Relaxed structures: Ag2GeS2Te

Films of Ag2GeS2Te with (100) faces were cut to different thicknesses. Each has the bulk's composition, and bare surfaces. Indices refer to the conventional cell of the ordered crystal (Imm2). The in-plane lattice was held at the bulk's, and all atoms relaxed.

The (100) surface of Ag2GeS2Te (Imm2), 4.1 Å film, relaxed in HSE06:
12
Lattice="12.0656 0 0 0 6.1481 0 0 0 15.0672" pbc="T T F"
Te 0 1.304 6.183
S 4.223 1.708 6.413
S 7.843 1.708 6.413
Ge 6.033 2.543 7.208
Ag 2.115 2.757 7.246
Ag 9.951 2.757 7.246
Ag 3.918 5.831 7.821
Ag 8.147 5.831 7.821
Ge 0 5.617 7.859
S 1.81 4.782 8.654
S 10.256 4.782 8.654
Te 6.033 4.378 8.884

The (100) surface of Ag2GeS2Te (Imm2), 4.1 Å film, relaxed in PBEsol:
12
Lattice="11.869 0 0 0 5.9556 0 0 0 15.0672" pbc="T T F"
Te 0 1.304 6.201
S 4.104 1.623 6.356
S 7.765 1.623 6.356
Ge 5.934 2.447 7.174
Ag 2.111 2.69 7.251
Ag 9.757 2.69 7.251
Ag 3.823 5.667 7.817
Ag 8.046 5.667 7.817
Ge 0 5.424 7.893
S 1.83 4.601 8.711
S 10.039 4.601 8.711
Te 5.934 4.282 8.866

The (100) surface of Ag2GeS2Te (Imm2), 4.1 Å film, relaxed in r2SCAN:
12
Lattice="12.0176 0 0 0 6.1003 0 0 0 15.0672" pbc="T T F"
Te 0 1.31 6.227
S 4.191 1.685 6.37
S 7.827 1.685 6.37
Ge 6.009 2.518 7.166
Ag 2.139 2.74 7.275
Ag 9.878 2.74 7.275
Ag 3.869 5.79 7.792
Ag 8.148 5.79 7.792
Ge 0 5.568 7.902
S 1.818 4.735 8.697
S 10.2 4.735 8.697
Te 6.009 4.36 8.84

The (100) surface of Ag2GeS2Te (Imm2), 6.2 Å film, relaxed in HSE06:
18
Lattice="12.0656 0 0 0 6.1481 0 0 0 17.1344" pbc="T T F"
Te 0 1.023 6.3
S 4.153 1.511 6.306
S 7.912 1.511 6.306
Ge 6.033 2.294 6.886
Ag 1.926 2.795 7.038
Ag 10.14 2.795 7.038
Ag 3.708 0.449 8.567
Ag 8.358 0.449 8.567
Te 6.033 4.272 8.567
S 1.938 4.758 8.567
S 10.127 4.758 8.567
Ge 0 5.939 8.567
Ag 1.926 2.795 10.097
Ag 10.14 2.795 10.097
Ge 6.033 2.294 10.248
Te 0 1.023 10.834
S 4.153 1.511 10.829
S 7.912 1.511 10.829

The (100) surface of Ag2GeS2Te (Imm2), 6.2 Å film, relaxed in PBEsol:
18
Lattice="11.869 0 0 0 5.9556 0 0 0 17.1344" pbc="T T F"
Te 0 1.054 6.3
S 4.043 1.427 6.313
S 7.826 1.427 6.313
Ge 5.934 2.228 6.948
Ag 2.01 2.659 7.099
Ag 9.859 2.659 7.099
Ag 3.734 0.458 8.567
Ag 8.135 0.458 8.567
Te 5.934 4.278 8.567
S 1.963 4.606 8.567
S 9.906 4.606 8.567
Ge 0 5.775 8.567
Ag 2.01 2.659 10.036
Ag 9.859 2.659 10.036
Ge 5.934 2.228 10.186
Te 0 1.054 10.834
S 4.043 1.427 10.821
S 7.826 1.427 10.821

The (100) surface of Ag2GeS2Te (Imm2), 6.2 Å film, relaxed in r2SCAN:
18
Lattice="12.0176 0 0 0 6.1003 0 0 0 17.1344" pbc="T T F"
Te 0 1.016 6.294
S 4.13 1.497 6.299
S 7.887 1.497 6.299
Ge 6.009 2.303 6.884
Ag 1.956 2.728 7.084
Ag 10.062 2.728 7.084
Ag 3.678 0.497 8.567
Ag 8.34 0.497 8.567
Te 6.009 4.291 8.567
S 1.952 4.715 8.567
S 10.065 4.715 8.567
Ge 0 5.88 8.567
Ag 1.956 2.728 10.051
Ag 10.062 2.728 10.051
Ge 6.009 2.303 10.251
Te 0 1.016 10.84
S 4.13 1.497 10.836
S 7.887 1.497 10.836

The (100) surface of Ag2GeS2Te (Imm2), 8.3 Å film, relaxed in HSE06:
24
Lattice="12.0656 0 0 0 6.1481 0 0 0 19.2017" pbc="T T F"
Te 0 1.078 6.239
S 4.206 1.542 6.332
S 7.86 1.542 6.332
Ge 6.033 2.357 7.045
Ag 2.062 2.659 7.113
Ag 10.003 2.659 7.113
Ge 0 5.796 8.331
Ag 3.864 0.2 8.497
Ag 8.202 0.2 8.497
S 1.904 4.671 8.56
S 10.162 4.671 8.56
Te 6.033 4.328 8.701
Te 0 1.254 10.501
S 4.129 1.597 10.642
S 7.937 1.597 10.642
Ag 2.169 3.274 10.705
Ag 9.897 3.274 10.705
Ge 6.033 2.722 10.871
Ag 3.97 5.733 12.088
Ag 8.095 5.733 12.088
Ge 0 5.431 12.157
S 1.827 4.616 12.869
S 10.239 4.616 12.869
Te 6.033 4.153 12.963

The (100) surface of Ag2GeS2Te (Imm2), 8.3 Å film, relaxed in PBEsol:
24
Lattice="11.869 0 0 0 5.9556 0 0 0 19.2017" pbc="T T F"
Te 0 1.122 6.204
S 4.096 1.405 6.336
S 7.773 1.405 6.336
Ge 5.934 2.176 7.146
Ag 2.088 2.53 7.193
Ag 9.781 2.53 7.193
Ge 0 5.654 8.303
Ag 3.846 0.282 8.545
Ag 8.023 0.282 8.545
S 1.94 4.54 8.534
S 9.929 4.54 8.534
Te 5.934 4.243 8.721
Te 0 1.265 10.481
S 3.995 1.563 10.668
S 7.874 1.563 10.668
Ag 2.088 3.26 10.656
Ag 9.781 3.26 10.656
Ge 5.934 2.676 10.899
Ag 3.846 5.507 12.008
Ag 8.023 5.507 12.008
Ge 0 5.154 12.055
S 1.839 4.383 12.866
S 10.03 4.383 12.866
Te 5.934 4.1 12.998

The (100) surface of Ag2GeS2Te (Imm2), 8.3 Å film, relaxed in r2SCAN:
24
Lattice="12.0176 0 0 0 6.1003 0 0 0 19.2017" pbc="T T F"
Te 0 1.097 6.226
S 4.179 1.496 6.329
S 7.839 1.496 6.329
Ge 6.009 2.31 7.055
Ag 2.082 2.59 7.189
Ag 9.936 2.59 7.189
Ge 0 5.768 8.322
Ag 3.847 0.248 8.53
Ag 8.171 0.248 8.53
S 1.917 4.648 8.539
S 10.101 4.648 8.539
Te 6.009 4.315 8.69
Te 0 1.265 10.512
S 4.092 1.598 10.662
S 7.926 1.598 10.662
Ag 2.162 3.298 10.672
Ag 9.856 3.298 10.672
Ge 6.009 2.718 10.88
Ag 3.927 5.641 12.013
Ag 8.091 5.641 12.013
Ge 0 5.36 12.147
S 1.83 4.547 12.872
S 10.188 4.547 12.872
Te 6.009 4.147 12.975
